Relaxed structures from a DFT study of Mn on Al's site in Al2O3 (R-3c)

They can include metastable forms and reference structures, such as a clean host or a free molecule. Learned potentials proposed many of the starting structures, and made any amorphous part.

A periodic cell (Al75MnO114, charge +1, net moment 3 μB), relaxed in HSE06:
190
Lattice="4.7529 10.9763 -4.3267 7.1293 -9.6043 -4.3267 -11.8822 -1.372 -4.3267" pbc="T T T"
O -0.727 -1.483 -11.902
O 1.648 0.112 -11.902
O -0.921 1.371 -11.899
Al -0.001 -0.001 -11.06
Al -0.001 -2.744 -10.577
Al -2.378 1.372 -10.575
Al 2.376 1.372 -10.58
O -1.645 -5.371 -9.733
O -3.831 -4.12 -9.738
O 0.922 -4.114 -9.735
O -1.65 -2.855 -9.736
O 3.105 -2.855 -9.734
O -4.03 -1.261 -9.733
O 0.726 -1.259 -9.737
O 5.479 -1.262 -9.733
O -1.457 0.001 -9.733
O 3.296 0.001 -9.734
O -4.029 1.259 -9.734
O 0.728 1.261 -9.734
O 5.479 1.259 -9.737
O -1.65 2.854 -9.734
O 3.103 2.855 -9.734
O -3.832 4.115 -9.734
O 0.922 4.116 -9.737
O -1.648 5.374 -9.735
Al -4.753 -5.489 -8.895
Al 0.003 -5.483 -8.889
Al -2.379 -1.373 -8.896
Al 2.375 -1.374 -8.905
Al 7.131 -1.373 -8.896
Al -4.753 2.746 -8.892
Al -0.002 2.746 -8.905
Al 4.754 2.745 -8.905
Al -2.375 6.854 -8.889
Al -4.755 -8.233 -8.406
Al -2.378 -4.115 -8.412
Al 2.376 -4.117 -8.414
Al -4.748 0.008 -8.412
Al -0.009 -0.003 -8.42
Al 4.759 -0.006 -8.42
Al 9.504 -0.002 -8.412
Al -2.378 4.116 -8.414
Al 2.377 4.125 -8.42
Al -4.752 8.232 -8.406
O -0.923 -9.605 -7.575
O -3.104 -8.344 -7.575
O -5.481 -6.749 -7.574
O -0.729 -6.749 -7.572
O -3.299 -5.49 -7.575
O 1.454 -5.487 -7.571
O -5.481 -4.226 -7.572
O -0.731 -4.228 -7.57
O 4.025 -4.226 -7.571
O -3.107 -2.631 -7.573
O 1.644 -2.632 -7.572
O 6.4 -2.633 -7.572
O -5.684 -1.363 -7.567
O -0.923 -1.372 -7.571
O 3.826 -1.364 -7.56
O 8.584 -1.375 -7.573
O -3.104 -0.11 -7.572
O 1.644 -0.114 -7.572
O 6.402 -0.113 -7.571
O -5.486 1.485 -7.571
O -0.719 1.484 -7.56
O 4.028 1.481 -7.572
O 8.779 1.482 -7.57
O -3.297 2.743 -7.571
O 1.455 2.749 -7.572
O 6.209 2.74 -7.572
O -5.481 4.004 -7.571
O -0.726 4.007 -7.572
O 4.02 3.996 -7.56
O 8.777 4.004 -7.571
O -7.859 5.599 -7.573
O -3.104 5.6 -7.571
O 1.649 5.601 -7.571
O -5.675 6.861 -7.574
O -0.921 6.862 -7.57
O -3.104 8.121 -7.572
Al 2.376 1.372 -6.805
Al -7.129 -6.861 -6.73
Al -2.378 -6.859 -6.733
Al 2.375 -6.86 -6.73
Al -4.751 -2.747 -6.729
Al -0.009 -2.747 -6.732
Al 4.753 -2.745 -6.73
Al 9.507 -2.74 -6.729
Al -7.124 1.394 -6.716
Al -2.379 1.372 -6.73
Al 7.136 1.366 -6.732
Al -4.753 5.489 -6.73
Al 0.001 5.497 -6.732
Al 4.753 5.49 -6.73
Al -2.376 9.604 -6.733
Al 2.376 -9.605 -6.25
Al -4.753 -5.488 -6.25
Al -2.382 -1.374 -6.254
Al 2.362 -1.397 -6.264
Al 7.133 -1.375 -6.254
Al 4.781 2.744 -6.265
Al -0.015 2.768 -6.265
Al 2.377 6.866 -6.254
Al 0 -5.487 -6.248
Al 4.747 -5.486 -6.248
Al -7.122 -1.389 -6.227
Al -4.749 2.748 -6.248
Al -9.496 2.759 -6.228
Al -2.376 6.859 -6.249
Al 7.13 6.855 -6.248
O 3.101 -8.12 -5.408
O 0.919 -6.859 -5.407
O 5.672 -6.862 -5.408
O -1.648 -5.6 -5.406
O 3.102 -5.599 -5.407
O 7.86 -5.607 -5.418
O -8.777 -4.005 -5.408
O -4.024 -4.004 -5.409
O 0.728 -4.001 -5.407
O 5.479 -4.005 -5.408
O -6.207 -2.751 -5.406
O -1.455 -2.74 -5.406
O 3.296 -2.74 -5.406
O -8.777 -1.482 -5.416
O -4.03 -1.483 -5.412
O 0.729 -1.478 -5.406
O 5.483 -1.487 -5.409
O -6.411 0.112 -5.418
O -1.654 0.111 -5.409
O 3.113 0.124 -5.409
O -8.589 1.373 -5.416
O -3.833 1.373 -5.408
O 0.926 1.357 -5.409
O 5.667 1.37 -5.406
O -6.403 2.634 -5.408
O -1.645 2.631 -5.406
O 3.088 2.635 -5.409
O -4.025 4.229 -5.407
O 0.731 4.223 -5.406
O 5.477 4.225 -5.406
O -1.453 5.486 -5.408
O 3.298 5.493 -5.41
O 0.73 6.745 -5.407
O 5.481 6.749 -5.408
O 3.106 8.347 -5.412
O 0.92 9.603 -5.409
Al 4.746 -8.231 -4.562
Al -2.377 -4.114 -4.569
Al 2.376 -4.118 -4.566
Al -9.507 0 -4.567
Al -4.755 0 -4.568
Al -0.033 -0.022 -4.562
Al 4.788 -0.017 -4.562
Al -2.379 4.116 -4.566
Al 2.373 4.155 -4.562
Al 4.753 8.233 -4.568
Mn 2.376 1.372 -4.152
Al 2.377 -6.859 -4.087
Al 0.003 -2.753 -4.085
Al 4.754 -2.752 -4.085
Al -4.752 -2.744 -4.085
Al -7.13 1.374 -4.079
Al -2.385 1.374 -4.085
Al -0.01 5.489 -4.085
Al 4.758 5.493 -4.085
O 1.475 0.005 -3.264
O 4.009 1.276 -3.264
O 1.642 2.835 -3.264
O 1.647 -5.377 -3.244
O -0.921 -4.117 -3.245
O 3.83 -4.116 -3.244
O -3.102 -2.854 -3.246
O 1.651 -2.852 -3.244
O -5.482 -1.259 -3.249
O -0.716 -1.257 -3.241
O 4.029 -1.252 -3.248
O -3.297 -0.001 -3.246
O -5.482 1.26 -3.248
O -0.724 1.252 -3.248
O -3.104 2.856 -3.244
O -0.92 4.112 -3.244
O 3.822 4.116 -3.248
O 1.645 5.364 -3.241
Al -2.381 -1.373 -2.402
Al 2.392 -1.389 -2.389
Al -0.023 2.738 -2.389
Al -0.019 0.001 -1.901
O 0.925 -1.365 -1.091
O -1.656 -0.11 -1.079
O 0.728 1.481 -1.089

A periodic cell (Al75MnO114, net moment 4 μB), relaxed in HSE06:
190
Lattice="4.7529 10.9763 -4.3267 7.1293 -9.6043 -4.3267 -11.8822 -1.372 -4.3267" pbc="T T T"
O -0.727 -1.482 -11.899
O 1.645 0.113 -11.901
O -0.924 1.375 -11.901
Al -0.002 0.001 -11.058
Al 0.004 -2.744 -10.574
Al -2.378 1.374 -10.576
Al 2.375 1.368 -10.578
O -1.647 -5.375 -9.735
O -3.816 -4.104 -9.731
O 0.923 -4.118 -9.733
O -1.641 -2.852 -9.733
O 3.111 -2.863 -9.722
O -4.022 -1.255 -9.735
O 0.731 -1.262 -9.734
O 5.48 -1.264 -9.734
O -1.454 0 -9.739
O 3.296 -0.005 -9.735
O -4.025 1.263 -9.736
O 0.727 1.259 -9.74
O 5.476 1.254 -9.735
O -1.65 2.857 -9.74
O 3.095 2.852 -9.735
O -3.833 4.116 -9.735
O 0.917 4.117 -9.738
O -1.652 5.377 -9.735
Al -4.729 -5.472 -8.881
Al -0.001 -5.492 -8.892
Al -2.373 -1.37 -8.894
Al 2.378 -1.376 -8.889
Al 7.129 -1.371 -8.892
Al -4.755 2.745 -8.893
Al -0.001 2.742 -8.899
Al 4.74 2.734 -8.894
Al -2.379 6.861 -8.893
Al -4.747 -8.228 -8.409
Al -2.368 -4.109 -8.411
Al 2.372 -4.125 -8.414
Al -4.751 0.002 -8.413
Al 0.004 -0.003 -8.415
Al 4.754 -0.003 -8.414
Al 9.506 -0.002 -8.413
Al -2.378 4.117 -8.417
Al 2.374 4.116 -8.413
Al -4.754 8.232 -8.412
O -0.925 -9.607 -7.571
O -3.105 -8.342 -7.574
O -5.482 -6.744 -7.576
O -0.733 -6.749 -7.575
O -3.293 -5.484 -7.572
O 1.451 -5.491 -7.572
O -0.726 -4.228 -7.57
O -3.1 -2.629 -7.569
O 1.654 -2.639 -7.567
O 6.408 -2.631 -7.573
O -5.672 -1.366 -7.567
O -0.917 -1.373 -7.572
O 3.836 -1.374 -7.568
O 8.588 -1.37 -7.57
O -3.1 -0.113 -7.578
O 1.651 -0.116 -7.571
O 6.404 -0.109 -7.573
O -5.481 1.485 -7.574
O -0.725 1.48 -7.581
O 4.024 1.48 -7.573
O 8.776 1.483 -7.572
O -3.298 2.745 -7.576
O 1.455 2.739 -7.577
O 6.202 2.743 -7.57
O -5.479 4.005 -7.569
O -0.728 4.003 -7.579
O 4.018 4.002 -7.567
O 8.77 4.005 -7.578
O -7.855 5.602 -7.568
O -3.105 5.6 -7.572
O 1.649 5.601 -7.575
O -5.671 6.862 -7.566
O -0.922 6.858 -7.572
O -3.108 8.118 -7.569
O -5.472 -4.215 -7.549
O 4.04 -4.23 -7.546
Al -7.133 -6.86 -6.735
Al -2.377 -6.86 -6.729
Al 2.363 -6.872 -6.733
Al -4.749 -2.736 -6.723
Al 0.001 -2.745 -6.727
Al 4.772 -2.719 -6.708
Al 9.509 -2.742 -6.728
Al -7.128 1.373 -6.731
Al -2.374 1.37 -6.741
Al 2.377 1.369 -6.732
Al 7.126 1.374 -6.729
Al -4.751 5.486 -6.729
Al 0.001 5.484 -6.738
Al 4.744 5.489 -6.723
Al -2.379 9.601 -6.729
Al 2.372 -9.61 -6.253
Al -2.375 -1.374 -6.251
Al -9.503 2.747 -6.252
Al 0.006 2.742 -6.258
Al 4.752 2.747 -6.25
Al -4.756 -5.482 -6.244
Al -0.003 -5.492 -6.245
Mn 4.753 -5.48 -6.239
Al -7.13 -1.372 -6.248
Al 2.379 -1.375 -6.246
Al 7.137 -1.365 -6.247
Al -4.751 2.74 -6.249
Al -2.374 6.856 -6.249
Al 2.375 6.862 -6.25
Al 7.123 6.858 -6.245
O 3.097 -8.125 -5.414
O 0.887 -6.882 -5.412
O 5.677 -6.875 -5.402
O -1.653 -5.601 -5.408
O 2.989 -5.618 -5.38
O 7.852 -5.596 -5.415
O -8.78 -4.004 -5.408
O -4.024 -4.003 -5.401
O 0.715 -4.001 -5.403
O 5.537 -3.907 -5.376
O -6.21 -2.741 -5.402
O -1.459 -2.743 -5.406
O 3.302 -2.744 -5.403
O -8.78 -1.483 -5.408
O -4.025 -1.485 -5.409
O 0.729 -1.484 -5.407
O 5.485 -1.45 -5.408
O -6.407 0.111 -5.409
O -1.646 0.105 -5.411
O 3.104 0.112 -5.407
O -8.587 1.373 -5.409
O -3.835 1.354 -5.428
O 0.922 1.371 -5.41
O 5.676 1.379 -5.407
O -6.4 2.631 -5.408
O -1.646 2.617 -5.432
O 3.106 2.63 -5.41
O -4.02 4.23 -5.407
O 0.744 4.23 -5.431
O 5.477 4.229 -5.404
O -1.456 5.484 -5.412
O 3.298 5.492 -5.407
O 0.727 6.751 -5.41
O 5.478 6.753 -5.399
O 3.103 8.345 -5.406
O 0.92 9.603 -5.408
Al 4.733 -8.243 -4.557
Al -2.377 -4.116 -4.565
Al 2.36 -4.108 -4.555
Al -9.508 0 -4.569
Al -4.759 -0.003 -4.57
Al 0.003 -0.001 -4.568
Al 4.755 0.012 -4.564
Al -2.36 4.089 -4.583
Al 2.381 4.115 -4.571
Al 4.752 8.234 -4.564
Al 2.35 -6.855 -4.083
Al -4.754 -2.746 -4.083
Al -0.007 -2.743 -4.084
Al 4.764 -2.733 -4.072
Al -2.38 1.35 -4.103
Al -7.135 1.37 -4.087
Al 2.38 1.37 -4.09
Al 0.013 5.493 -4.102
Al 4.755 5.491 -4.082
O -3.147 2.815 -3.314
O -0.863 4.083 -3.325
O 1.633 -5.373 -3.224
O -0.925 -4.114 -3.241
O 3.83 -4.117 -3.249
O -3.106 -2.856 -3.242
O 1.644 -2.853 -3.242
O -5.484 -1.265 -3.244
O -0.73 -1.26 -3.243
O 4.025 -1.256 -3.24
O -3.302 -0.01 -3.25
O 1.455 0.001 -3.245
O -5.49 1.25 -3.248
O -0.731 1.257 -3.248
O 4.026 1.262 -3.246
O 1.662 2.853 -3.249
O 3.835 4.118 -3.244
O 1.655 5.379 -3.248
Al -2.38 -1.373 -2.403
Al 2.375 -1.371 -2.401
Al 0.016 2.741 -2.425
Al -0.005 0 -1.923
O 0.919 -1.37 -1.08
O -1.653 -0.11 -1.081
O 0.724 1.488 -1.086

A periodic cell (Al75MnO114, charge -1, net moment 5 μB), relaxed in HSE06:
190
Lattice="4.7529 10.9763 -4.3267 7.1293 -9.6043 -4.3267 -11.8822 -1.372 -4.3267" pbc="T T T"
O -0.725 -1.49 -11.894
O 1.656 0.102 -11.889
O -0.911 1.349 -11.861
Al 0.006 -0.011 -11.045
Al 0.002 -2.747 -10.576
Al -2.367 1.37 -10.577
Al 2.372 1.367 -10.577
O 3.087 -2.836 -9.767
O -1.646 -5.377 -9.735
O -3.809 -4.097 -9.728
O 0.915 -4.115 -9.737
O -1.64 -2.85 -9.731
O -4.024 -1.254 -9.734
O 0.726 -1.261 -9.733
O 5.478 -1.264 -9.735
O -1.456 -0.005 -9.725
O 3.297 0.002 -9.735
O -4.021 1.264 -9.739
O 0.73 1.256 -9.728
O 5.477 1.252 -9.734
O 3.088 2.849 -9.732
O -1.648 2.857 -9.739
O -3.831 4.115 -9.739
O 0.915 4.118 -9.739
O -1.651 5.376 -9.739
Al -4.728 -5.473 -8.886
Al 0.001 -5.488 -8.891
Al -2.377 -1.371 -8.891
Al 2.378 -1.372 -8.894
Al 7.128 -1.374 -8.891
Al -4.754 2.745 -8.893
Al -0.001 2.742 -8.893
Al 4.734 2.731 -8.895
Al -2.375 6.86 -8.893
Al -4.743 -8.266 -8.416
Al -2.37 -4.109 -8.412
Al 2.378 -4.11 -8.424
Al -4.75 0.005 -8.412
Al -0.001 -0.001 -8.408
Al 4.754 -0.003 -8.411
Al 9.508 -0.01 -8.412
Al -2.377 4.116 -8.418
Al 2.37 4.117 -8.412
Al -4.751 8.227 -8.412
O 4.014 -4.151 -7.659
O -0.918 -9.607 -7.571
O -3.1 -8.35 -7.568
O -5.481 -6.749 -7.586
O -0.739 -6.75 -7.577
O -3.293 -5.484 -7.57
O 1.438 -5.485 -7.579
O -0.733 -4.226 -7.568
O -3.101 -2.627 -7.568
O 1.64 -2.627 -7.576
O 6.413 -2.62 -7.579
O -5.67 -1.36 -7.562
O -0.92 -1.372 -7.567
O 3.828 -1.362 -7.572
O 8.589 -1.369 -7.568
O -3.101 -0.111 -7.576
O 1.646 -0.109 -7.57
O 6.406 -0.102 -7.577
O -5.482 1.487 -7.576
O -0.729 1.482 -7.575
O 4.021 1.482 -7.571
O 8.779 1.477 -7.57
O -3.299 2.744 -7.582
O 1.453 2.742 -7.576
O 6.2 2.744 -7.568
O -5.482 4.006 -7.575
O -0.728 4.003 -7.582
O 4.012 4.003 -7.562
O 8.777 4.005 -7.586
O -7.858 5.599 -7.567
O -3.104 5.601 -7.582
O 1.646 5.603 -7.576
O -5.676 6.857 -7.576
O -0.92 6.86 -7.575
O -3.101 8.12 -7.576
O -5.466 -4.207 -7.534
Al -7.13 -6.86 -6.743
Al -2.381 -6.863 -6.729
Al 2.383 -6.852 -6.74
Al 4.756 -2.754 -6.74
Al -4.746 -2.733 -6.718
Al -0.002 -2.745 -6.727
Al 9.505 -2.743 -6.727
Al -7.126 1.376 -6.727
Al -2.378 1.377 -6.731
Al 2.371 1.374 -6.727
Al 7.129 1.376 -6.729
Al -4.748 5.486 -6.731
Al -0.005 5.485 -6.731
Al 4.74 5.489 -6.718
Al -2.376 9.599 -6.727
Al 2.375 -9.601 -6.251
Al -7.124 -1.373 -6.25
Al 2.38 -1.373 -6.251
Al -9.509 2.741 -6.251
Al 4.75 2.749 -6.25
Al -4.757 -5.479 -6.25
Al 0 -5.497 -6.245
Al -2.376 -1.368 -6.249
Al 7.121 -1.368 -6.245
Al -4.745 2.748 -6.245
Al -0.008 2.749 -6.245
Al -2.377 6.851 -6.245
Al 2.372 6.859 -6.249
Al 7.123 6.853 -6.25
Mn 4.753 -5.488 -6.064
O 3.104 -8.125 -5.41
O 5.79 -7.029 -5.366
O 0.862 -6.899 -5.415
O -1.655 -5.602 -5.407
O 2.899 -5.616 -5.366
O 7.86 -5.597 -5.41
O -8.777 -4.01 -5.413
O -4.021 -4.002 -5.398
O 0.7 -3.994 -5.401
O 5.568 -3.819 -5.366
O -6.206 -2.739 -5.401
O -1.465 -2.739 -5.404
O 3.293 -2.743 -5.41
O -8.765 -1.494 -5.406
O -4.024 -1.484 -5.406
O 0.726 -1.481 -5.408
O 5.476 -1.414 -5.415
O -6.403 0.111 -5.408
O -1.648 0.107 -5.41
O 3.098 0.118 -5.407
O -3.841 1.348 -5.44
O -8.576 1.374 -5.407
O 0.918 1.375 -5.409
O 5.676 1.389 -5.406
O -6.398 2.633 -5.409
O -1.656 2.626 -5.425
O 3.105 2.632 -5.408
O -4.028 4.237 -5.425
O 0.753 4.233 -5.44
O 5.475 4.227 -5.401
O -1.447 5.486 -5.425
O 3.297 5.489 -5.406
O 0.731 6.752 -5.41
O 5.476 6.752 -5.398
O 3.104 8.333 -5.404
O 0.919 9.602 -5.408
Al 4.754 -8.262 -4.559
Al -2.378 -4.117 -4.564
Al 2.35 -4.103 -4.559
Al -9.485 -0.009 -4.568
Al -4.754 0.001 -4.567
Al -0.002 0.001 -4.564
Al 4.75 0.023 -4.568
Al 2.375 4.114 -4.567
Al 4.754 8.232 -4.564
Al -2.377 4.116 -4.5
Al 2.342 -6.852 -4.089
Al -4.752 -2.745 -4.081
Al -0.01 -2.741 -4.086
Al 4.777 -2.718 -4.089
Al -7.128 1.374 -4.084
Al -2.383 1.37 -4.098
Al 2.373 1.372 -4.084
Al 0.004 5.484 -4.098
Al 4.752 5.489 -4.081
O 3.832 -4.116 -3.259
O 1.461 -0.009 -3.251
O -0.723 1.244 -3.253
O -3.166 2.808 -3.333
O -0.849 4.087 -3.333
O 1.623 -5.374 -3.207
O -0.928 -4.115 -3.241
O -3.105 -2.855 -3.24
O 1.642 -2.854 -3.243
O -5.482 -1.264 -3.243
O -0.728 -1.266 -3.242
O 4.028 -1.254 -3.242
O -3.299 -0.01 -3.249
O -5.488 1.253 -3.245
O 4.026 1.264 -3.244
O 1.659 2.853 -3.245
O 3.835 4.117 -3.243
O 1.657 5.381 -3.249
Al -2.376 -1.373 -2.4
Al 2.38 -1.374 -2.403
Al -0.011 2.746 -2.413
Al 0.007 0.005 -1.918
O 0.925 -1.376 -1.081
O -1.644 -0.141 -1.075
O 0.79 1.453 -1.088

A periodic cell (Al75MnO114, charge +1, net moment 3 μB), relaxed in DD-r2SCAN (32.2% exact exchange):
190
Lattice="4.7188 10.8976 -4.2966 7.0782 -9.5354 -4.2966 -11.797 -1.3622 -4.2966" pbc="T T T"
O -0.722 -1.472 -11.819
O 1.636 0.111 -11.818
O -0.914 1.361 -11.816
Al -0.001 -0.001 -10.982
Al -0.001 -2.725 -10.504
Al -2.361 1.362 -10.502
Al 2.359 1.362 -10.507
O -1.632 -5.334 -9.665
O -3.804 -4.091 -9.67
O 0.915 -4.085 -9.667
O -1.638 -2.834 -9.668
O 3.084 -2.834 -9.665
O -4.001 -1.253 -9.665
O 0.721 -1.251 -9.669
O 5.44 -1.253 -9.665
O -1.447 0.001 -9.665
O 3.272 0.001 -9.665
O -4 1.251 -9.666
O 0.724 1.252 -9.665
O 5.441 1.251 -9.669
O -1.637 2.832 -9.665
O 3.081 2.833 -9.665
O -3.805 4.085 -9.666
O 0.915 4.087 -9.669
O -1.636 5.336 -9.667
Al -4.719 -5.45 -8.832
Al 0.003 -5.444 -8.826
Al -2.362 -1.364 -8.833
Al 2.358 -1.365 -8.841
Al 7.08 -1.363 -8.833
Al -4.718 2.726 -8.829
Al -0.002 2.726 -8.841
Al 4.721 2.725 -8.841
Al -2.358 6.805 -8.826
Al -2.361 -4.085 -8.354
Al 2.359 -4.088 -8.355
Al -4.713 0.007 -8.354
Al -0.009 -0.003 -8.362
Al 4.725 -0.006 -8.362
Al 9.436 -0.002 -8.354
Al -2.361 4.087 -8.355
Al 2.361 4.095 -8.362
Al -4.721 -8.175 -8.348
Al -4.718 8.172 -8.348
O -0.915 -9.536 -7.522
O -3.082 -8.284 -7.522
O -5.442 -6.701 -7.521
O -0.724 -6.701 -7.519
O -3.274 -5.45 -7.522
O 1.445 -5.448 -7.518
O -5.442 -4.195 -7.519
O -0.725 -4.197 -7.517
O 3.996 -4.196 -7.518
O -3.085 -2.613 -7.52
O 1.632 -2.614 -7.519
O 6.354 -2.615 -7.519
O -5.642 -1.353 -7.514
O -0.916 -1.362 -7.518
O 3.799 -1.354 -7.507
O 8.524 -1.365 -7.52
O -3.082 -0.109 -7.519
O 1.632 -0.113 -7.519
O 6.355 -0.112 -7.518
O -5.447 1.473 -7.518
O -0.714 1.473 -7.507
O 3.999 1.47 -7.519
O 8.716 1.471 -7.517
O -3.273 2.723 -7.518
O 1.445 2.729 -7.519
O 6.165 2.721 -7.519
O -5.442 3.975 -7.517
O -0.721 3.979 -7.519
O 3.991 3.968 -7.507
O 8.714 3.975 -7.518
O -7.803 5.558 -7.52
O -3.082 5.559 -7.518
O 1.637 5.56 -7.518
O -5.633 6.811 -7.521
O -0.914 6.813 -7.517
O -3.082 8.064 -7.519
Al 2.359 1.362 -6.759
Al -7.078 -6.812 -6.682
Al -2.36 -6.81 -6.685
Al 2.358 -6.811 -6.682
Al -4.717 -2.728 -6.681
Al -0.009 -2.728 -6.684
Al 4.719 -2.726 -6.682
Al 9.439 -2.721 -6.681
Al -7.072 1.384 -6.668
Al -2.362 1.362 -6.682
Al 7.084 1.356 -6.684
Al -4.719 5.449 -6.682
Al 0.001 5.457 -6.684
Al 4.719 5.45 -6.682
Al -2.359 9.535 -6.685
Al 2.359 -9.536 -6.207
Al -4.719 -5.448 -6.207
Al 0 -5.448 -6.205
Al 4.713 -5.447 -6.205
Al -7.071 -1.378 -6.185
Al -2.365 -1.364 -6.211
Al 2.346 -1.387 -6.221
Al 7.082 -1.366 -6.211
Al -9.428 2.739 -6.185
Al -4.715 2.728 -6.205
Al -0.015 2.748 -6.221
Al 4.746 2.725 -6.221
Al -2.359 6.81 -6.205
Al 2.36 6.816 -6.211
Al 7.079 6.805 -6.205
O 3.079 -8.063 -5.37
O 0.912 -6.81 -5.369
O 5.631 -6.813 -5.37
O -1.636 -5.559 -5.368
O 3.08 -5.559 -5.369
O 7.804 -5.566 -5.379
O -8.713 -3.977 -5.37
O -3.995 -3.976 -5.371
O 0.723 -3.973 -5.369
O 5.44 -3.977 -5.37
O -6.163 -2.731 -5.368
O -1.445 -2.72 -5.368
O 3.272 -2.72 -5.368
O -8.713 -1.47 -5.378
O -4 -1.472 -5.374
O 0.724 -1.466 -5.368
O 5.444 -1.476 -5.372
O -6.364 0.111 -5.379
O -1.642 0.109 -5.372
O 3.09 0.122 -5.368
O 0.919 1.348 -5.368
O -8.527 1.363 -5.378
O -3.806 1.363 -5.37
O 5.626 1.36 -5.368
O -6.357 2.616 -5.37
O -1.633 2.612 -5.368
O 3.067 2.615 -5.368
O -3.995 4.198 -5.369
O 0.727 4.192 -5.368
O 5.438 4.194 -5.368
O -1.444 5.446 -5.37
O 3.274 5.453 -5.372
O 0.725 6.697 -5.368
O 5.442 6.7 -5.37
O 3.084 8.286 -5.374
O 0.913 9.534 -5.371
Al 4.712 -8.172 -4.529
Al -2.36 -4.085 -4.536
Al 2.359 -4.088 -4.533
Al -9.438 0 -4.534
Al -4.721 0 -4.535
Al -0.034 -0.023 -4.529
Al 4.755 -0.018 -4.529
Al -2.362 4.087 -4.533
Al 2.356 4.127 -4.529
Al 4.719 8.174 -4.535
Al 2.36 -6.81 -4.059
Al -4.718 -2.724 -4.057
Al 0.003 -2.734 -4.057
Al 4.72 -2.732 -4.057
Al -7.079 1.364 -4.051
Al -2.367 1.364 -4.057
Mn 2.359 1.362 -4.124
Al -0.01 5.45 -4.057
Al 4.724 5.454 -4.057
O 1.635 -5.339 -3.221
O -0.913 -4.088 -3.222
O 3.804 -4.087 -3.221
O -3.08 -2.833 -3.223
O 1.639 -2.831 -3.221
O -5.443 -1.251 -3.226
O -0.711 -1.249 -3.218
O 4 -1.244 -3.225
O -3.272 -0.001 -3.223
O 1.466 0.005 -3.24
O -0.718 1.244 -3.225
O -5.443 1.251 -3.224
O 3.981 1.267 -3.24
O -3.082 2.835 -3.221
O 1.63 2.814 -3.24
O -0.913 4.082 -3.221
O 3.795 4.086 -3.225
O 1.633 5.326 -3.218
Al -2.364 -1.363 -2.384
Al 2.374 -1.379 -2.372
Al -0.023 2.719 -2.372
Al -0.018 0.001 -1.889
O 0.918 -1.356 -1.083
O -1.643 -0.109 -1.072
O 0.723 1.469 -1.081
